Relaxed surfaces of DyCoO3 (Pnma)

Miller indices refer to the conventional cell with roughly a = 5.4 Å, b = 7.4 Å, c = 5.1 Å. A slab's termination, or an adsorbate's site, needn't be the most stable one. Unless it was free, the lattice is the bulk crystal's, which may come from another functional.

A (121) slab with H added as an adsorbate (12 Co, 12 Dy, 1 H and 36 O atoms, net moment 31 μB), relaxed in r2SCAN+U with the first 20 atoms held:
61
Lattice="7.45 0 0 -0.3807 10.4665 0 0 0 22.8174" pbc="T T F"
O 3.646 1.933 6.417
O 7.288 3.515 6.531
O 7.081 8.749 6.496
O 3.884 7.05 6.563
O 1.97 5.008 6.851
Co 3.835 0.281 7.355
Dy 1.875 2.78 7.38
Dy 5.404 2.808 7.425
Co 3.632 5.426 7.421
O 1.802 10.029 7.371
Co -0.279 10.244 7.405
O 5.737 0.54 7.472
Co 0.096 5.055 7.476
Dy 2.087 7.854 7.676
Dy 5.644 7.626 7.77
O 5.573 5.208 7.893
O 0.25 6.75 8.415
O 0.613 1.414 8.602
O 3.468 3.649 8.642
O 4.024 8.885 8.615
O 3.146 6.369 9.07
O 3.59 0.998 9.18
O 0.53 4.132 9.163
O 6.974 9.318 9.192
O 5.757 2.596 9.594
Dy 5.597 0.177 9.869
Dy 1.752 0.15 10.129
Co 0.172 2.557 10.153
Co 3.9 2.56 10.172
Dy 6.047 5.003 10.214
O 5.56 7.193 10.224
Co -0.009 7.807 10.194
Co 3.702 7.795 10.171
O 1.861 8.426 10.161
Dy 2.2 4.962 10.497
O 2.048 2.526 10.749
O 7.276 0.997 11.154
O 4.225 4.135 11.16
O 0.449 6.321 11.207
O 4.261 9.218 11.261
O 4.337 1.407 11.732
O 7.194 3.693 11.674
O 3.395 6.709 11.74
O -0.262 8.831 12.06
O 1.794 10.402 12.49
Dy 5.336 7.75 12.633
Dy 1.787 7.992 12.574
Co 0.301 0.039 12.948
Dy 2.413 2.32 12.937
Dy 6.009 2.311 12.931
O 2.119 4.581 12.89
Co 3.845 10.206 12.876
Co 4.008 4.821 12.981
Co 0.218 5.225 12.963
O 5.652 5.595 13.063
O 5.949 0.074 13.477
O 0.537 1.651 13.825
O 3.562 8.647 13.769
O 4.225 3.159 13.91
O 0.521 6.882 14.065
H 0.654 6.751 15.006

A (121) slab (12 Co, 12 Dy and 36 O atoms, net moment 32 μB), relaxed in r2SCAN+U with the first 20 atoms held:
60
Lattice="7.45 0 0 -0.3807 10.4665 0 0 0 22.8174" pbc="T T F"
O 3.646 1.933 6.417
O 7.288 3.515 6.531
O 7.081 8.749 6.496
O 3.884 7.05 6.563
O 1.97 5.008 6.851
Co 3.835 0.281 7.355
Dy 1.875 2.78 7.38
Dy 5.404 2.808 7.425
Co 3.632 5.426 7.421
O 1.802 10.029 7.371
Co -0.279 10.244 7.405
O 5.737 0.54 7.472
Co 0.096 5.055 7.476
Dy 2.087 7.854 7.676
Dy 5.644 7.626 7.77
O 5.573 5.208 7.893
O 0.25 6.75 8.415
O 0.613 1.414 8.602
O 3.468 3.649 8.642
O 4.024 8.885 8.615
O 3.155 6.373 9.067
O 3.592 0.988 9.183
O 0.53 4.128 9.159
O 6.979 9.318 9.19
O 5.757 2.599 9.598
Dy 5.599 0.174 9.871
Dy 1.746 0.145 10.136
Co 0.173 2.561 10.156
Co 3.899 2.55 10.169
Dy 6.038 5.006 10.228
O 5.566 7.198 10.219
Co -0.006 7.809 10.187
Co 3.707 7.796 10.178
O 1.864 8.424 10.166
Dy 2.216 4.948 10.468
O 2.046 2.509 10.74
O 4.217 4.122 11.146
O 7.269 1.012 11.157
O 0.456 6.292 11.16
O 4.28 9.213 11.265
O 4.338 1.408 11.739
O 7.211 3.722 11.698
O 3.392 6.711 11.75
O -0.247 8.849 12.023
O 1.794 10.419 12.491
Dy 1.789 7.995 12.597
Dy 5.366 7.771 12.651
O 2.085 4.562 12.837
Co 0.304 0.046 12.949
Dy 2.396 2.327 12.931
Dy 6.016 2.315 12.931
Co 0.285 5.335 12.922
O 5.658 5.596 12.931
Co 3.839 10.213 12.869
Co 4.025 4.829 12.963
O 5.961 0.072 13.468
O 0.532 1.657 13.825
O 3.573 8.671 13.769
O 4.214 3.198 13.887
O 0.444 6.786 13.876
